Relaxed surfaces of YAu3Zn2 (P-3m1)

Miller indices refer to the conventional cell with roughly a = 4.5 Å, c = 6.1 Å. A slab's termination, or an adsorbate's site, needn't be the most stable one. Unless it was free, the lattice is the bulk crystal's, which may come from another functional.

A (0001) slab (12 Au, 4 Y and 8 Zn atoms), relaxed in r2SCAN:
24
Lattice="4.4529 0 0 0 7.7126 0 0 0 28.2445" pbc="T T F"
Au 0 7.696 8.083
Zn 2.226 6.362 8.736
Au 2.226 1.351 9.121
Zn 0 2.569 9.07
Au 0 5.075 9.138
Y 2.226 3.873 10.859
Y 0 7.681 10.921
Au 0 2.554 12.434
Au 2.226 6.425 12.457
Zn 0 5.131 13.02
Zn 2.226 1.28 13.053
Au 2.226 3.86 14.095
Au 0 7.709 14.149
Zn 0 2.577 15.191
Zn 2.226 6.438 15.224
Au 2.226 1.302 15.811
Au 0 5.144 15.787
Y 2.226 3.888 17.323
Y 0 7.696 17.385
Au 0 2.505 19.124
Au 2.226 6.494 19.107
Zn 2.226 1.287 19.175
Zn 0 5.207 19.509
Au 2.226 3.873 20.161

A (0001) slab with H added as an adsorbate (24 Au, 1 H, 8 Y and 16 Zn atoms), relaxed in r2SCAN with the first 34 atoms held:
49
Lattice="4.4529 7.7126 0 -4.4529 7.7126 0 0 0 28.2445" pbc="T T F"
Au 0 7.696 6.833
Au 0 15.409 6.833
Zn -2.226 6.362 7.486
Zn 2.226 6.362 7.486
Zn 0 2.569 7.82
Zn 0 10.282 7.82
Au 0 5.075 7.888
Au -2.226 9.064 7.871
Au 2.226 9.064 7.871
Au 0 12.788 7.888
Y -2.226 3.873 9.609
Y 2.226 3.873 9.609
Y 0 7.681 9.671
Y 0 15.393 9.671
Au 0 2.554 11.184
Au -2.226 6.425 11.207
Au 2.226 6.425 11.207
Au 0 10.266 11.184
Zn 0 5.131 11.77
Zn -2.226 8.992 11.803
Zn 2.226 8.992 11.803
Zn 0 12.843 11.77
Au -2.226 3.86 12.845
Au 2.226 3.86 12.845
Au 0 7.709 12.899
Au 0 15.422 12.899
Zn 0 2.577 13.941
Zn 0 10.289 13.941
Zn -2.226 6.438 13.974
Zn 2.226 6.438 13.974
Au 0 5.144 14.537
Au 0 12.856 14.537
Au -2.226 9.015 14.561
Au 2.226 9.015 14.561
Y -2.209 3.886 16.051
Y 2.219 3.895 16.053
Y -0.015 7.674 16.133
Y -0.01 15.402 16.159
Au 2.159 6.516 17.842
Zn -2.214 9.049 17.833
Zn 2.198 9.022 17.8
Au -0.015 2.513 17.881
Au -2.202 6.536 17.888
Au -0.013 10.261 17.855
Zn -0.045 5.224 18.296
Zn -0.048 12.865 18.278
H 0.446 14.565 18.288
Au 2.182 3.901 18.882
Au 2.208 11.579 18.895

A (0001) slab with H added as an adsorbate (24 Au, 1 H, 8 Y and 16 Zn atoms), relaxed in r2SCAN with the first 34 atoms held:
49
Lattice="4.4529 7.7126 0 -4.4529 7.7126 0 0 0 28.2445" pbc="T T F"
Au 0 7.696 6.833
Au 0 15.409 6.833
Zn -2.226 6.362 7.486
Zn 2.226 6.362 7.486
Zn 0 2.569 7.82
Zn 0 10.282 7.82
Au 0 5.075 7.888
Au -2.226 9.064 7.871
Au 2.226 9.064 7.871
Au 0 12.788 7.888
Y -2.226 3.873 9.609
Y 2.226 3.873 9.609
Y 0 7.681 9.671
Y 0 15.393 9.671
Au 0 2.554 11.184
Au -2.226 6.425 11.207
Au 2.226 6.425 11.207
Au 0 10.266 11.184
Zn 0 5.131 11.77
Zn -2.226 8.992 11.803
Zn 2.226 8.992 11.803
Zn 0 12.843 11.77
Au -2.226 3.86 12.845
Au 2.226 3.86 12.845
Au 0 7.709 12.899
Au 0 15.422 12.899
Zn 0 2.577 13.941
Zn 0 10.289 13.941
Zn -2.226 6.438 13.974
Zn 2.226 6.438 13.974
Au 0 5.144 14.537
Au 0 12.856 14.537
Au -2.226 9.015 14.561
Au 2.226 9.015 14.561
Y -2.206 3.89 16.049
Y 2.206 3.89 16.049
Y 0 7.669 16.137
Y 0 15.401 16.163
Zn -2.204 9.039 17.811
Zn 2.204 9.039 17.811
Au 0 10.267 17.842
Au 0 2.513 17.886
Au -2.179 6.534 17.859
Au 2.179 6.534 17.859
Zn 0 12.852 18.215
Zn 0 5.217 18.319
H 0 14.548 18.279
Au -2.219 3.894 18.89
Au 2.219 3.894 18.89

A (0001) slab with H added as an adsorbate (24 Au, 1 H, 8 Y and 16 Zn atoms), relaxed in r2SCAN with the first 34 atoms held:
49
Lattice="4.4529 7.7126 0 -4.4529 7.7126 0 0 0 28.2445" pbc="T T F"
Au 0 7.696 6.833
Au 0 15.409 6.833
Zn -2.226 6.362 7.486
Zn 2.226 6.362 7.486
Zn 0 2.569 7.82
Zn 0 10.282 7.82
Au 0 5.075 7.888
Au -2.226 9.064 7.871
Au 2.226 9.064 7.871
Au 0 12.788 7.888
Y -2.226 3.873 9.609
Y 2.226 3.873 9.609
Y 0 7.681 9.671
Y 0 15.393 9.671
Au 0 2.554 11.184
Au -2.226 6.425 11.207
Au 2.226 6.425 11.207
Au 0 10.266 11.184
Zn 0 5.131 11.77
Zn -2.226 8.992 11.803
Zn 2.226 8.992 11.803
Zn 0 12.843 11.77
Au -2.226 3.86 12.845
Au 2.226 3.86 12.845
Au 0 7.709 12.899
Au 0 15.422 12.899
Zn 0 2.577 13.941
Zn 0 10.289 13.941
Zn -2.226 6.438 13.974
Zn 2.226 6.438 13.974
Au 0 5.144 14.537
Au 0 12.856 14.537
Au -2.226 9.015 14.561
Au 2.226 9.015 14.561
Y -2.226 3.893 16.078
Y 2.226 3.908 16.058
Y 0.017 7.677 16.146
Y -0.017 15.39 16.146
Zn -2.226 9.056 17.837
Au 0.008 2.533 17.853
Au -2.226 6.537 17.877
Au 2.226 6.5 17.857
Zn 2.226 9.032 17.914
Au -0.008 10.246 17.853
Zn 0.011 5.199 18.271
Zn -0.011 12.912 18.271
Au -2.226 3.908 18.902
Au -2.226 11.552 19.071
H 2.226 4.964 20.259

A (0001) slab with CO added as an adsorbate (24 Au, 1 C, 1 O, 8 Y and 16 Zn atoms), relaxed in r2SCAN with the first 34 atoms held:
50
Lattice="4.4529 7.7126 0 -4.4529 7.7126 0 0 0 28.2445" pbc="T T F"
Au 0 7.696 6.833
Au 0 15.409 6.833
Zn -2.226 6.362 7.486
Zn 2.226 6.362 7.486
Zn 0 2.569 7.82
Zn 0 10.282 7.82
Au 0 5.075 7.888
Au -2.226 9.064 7.871
Au 2.226 9.064 7.871
Au 0 12.788 7.888
Y -2.226 3.873 9.609
Y 2.226 3.873 9.609
Y 0 7.681 9.671
Y 0 15.393 9.671
Au 0 2.554 11.184
Au -2.226 6.425 11.207
Au 2.226 6.425 11.207
Au 0 10.266 11.184
Zn 0 5.131 11.77
Zn -2.226 8.992 11.803
Zn 2.226 8.992 11.803
Zn 0 12.843 11.77
Au -2.226 3.86 12.845
Au 2.226 3.86 12.845
Au 0 7.709 12.899
Au 0 15.422 12.899
Zn 0 2.577 13.941
Zn 0 10.289 13.941
Zn -2.226 6.438 13.974
Zn 2.226 6.438 13.974
Au 0 5.144 14.537
Au 0 12.856 14.537
Au -2.226 9.015 14.561
Au 2.226 9.015 14.561
Y -2.226 3.888 16.054
Y 2.226 3.889 16.1
Y -0.006 7.698 16.131
Y 0.006 15.41 16.131
Au 2.226 6.465 17.834
Zn 2.226 8.998 17.84
Au 0.011 2.514 17.852
Au -2.226 6.494 17.853
Zn -2.226 9.016 17.885
Au -0.011 10.227 17.852
Zn 0.011 5.183 18.207
Zn -0.011 12.896 18.207
Au -2.226 3.868 18.875
Au 2.226 3.862 19.088
C 2.226 3.916 21.119
O 2.226 4.071 22.245

A (0001) slab (24 Au, 8 Y and 16 Zn atoms), relaxed in r2SCAN with the first 34 atoms held:
48
Lattice="4.4529 7.7126 0 -4.4529 7.7126 0 0 0 28.2445" pbc="T T F"
Au 0 7.696 6.833
Au 0 15.409 6.833
Zn -2.226 6.362 7.486
Zn 2.226 6.362 7.486
Zn 0 2.569 7.82
Zn 0 10.282 7.82
Au 0 5.075 7.888
Au -2.226 9.064 7.871
Au 2.226 9.064 7.871
Au 0 12.788 7.888
Y -2.226 3.873 9.609
Y 2.226 3.873 9.609
Y 0 7.681 9.671
Y 0 15.393 9.671
Au 0 2.554 11.184
Au -2.226 6.425 11.207
Au 2.226 6.425 11.207
Au 0 10.266 11.184
Zn 0 5.131 11.77
Zn -2.226 8.992 11.803
Zn 2.226 8.992 11.803
Zn 0 12.843 11.77
Au -2.226 3.86 12.845
Au 2.226 3.86 12.845
Au 0 7.709 12.899
Au 0 15.422 12.899
Zn 0 2.577 13.941
Zn 0 10.289 13.941
Zn -2.226 6.438 13.974
Zn 2.226 6.438 13.974
Au 0 5.144 14.537
Au 0 12.856 14.537
Au -2.226 9.015 14.561
Au 2.226 9.015 14.561
Y -2.226 3.882 16.074
Y 2.226 3.881 16.073
Y -0.001 7.706 16.152
Y 0.001 15.419 16.152
Au 2.226 6.49 17.846
Au -0.002 2.502 17.896
Au -2.226 6.495 17.853
Zn -2.226 9.005 17.935
Zn 2.226 8.999 17.945
Au 0.002 10.215 17.896
Zn 0.001 5.215 18.272
Zn -0.001 12.928 18.272
Au -2.226 3.877 18.906
Au 2.226 3.874 18.904
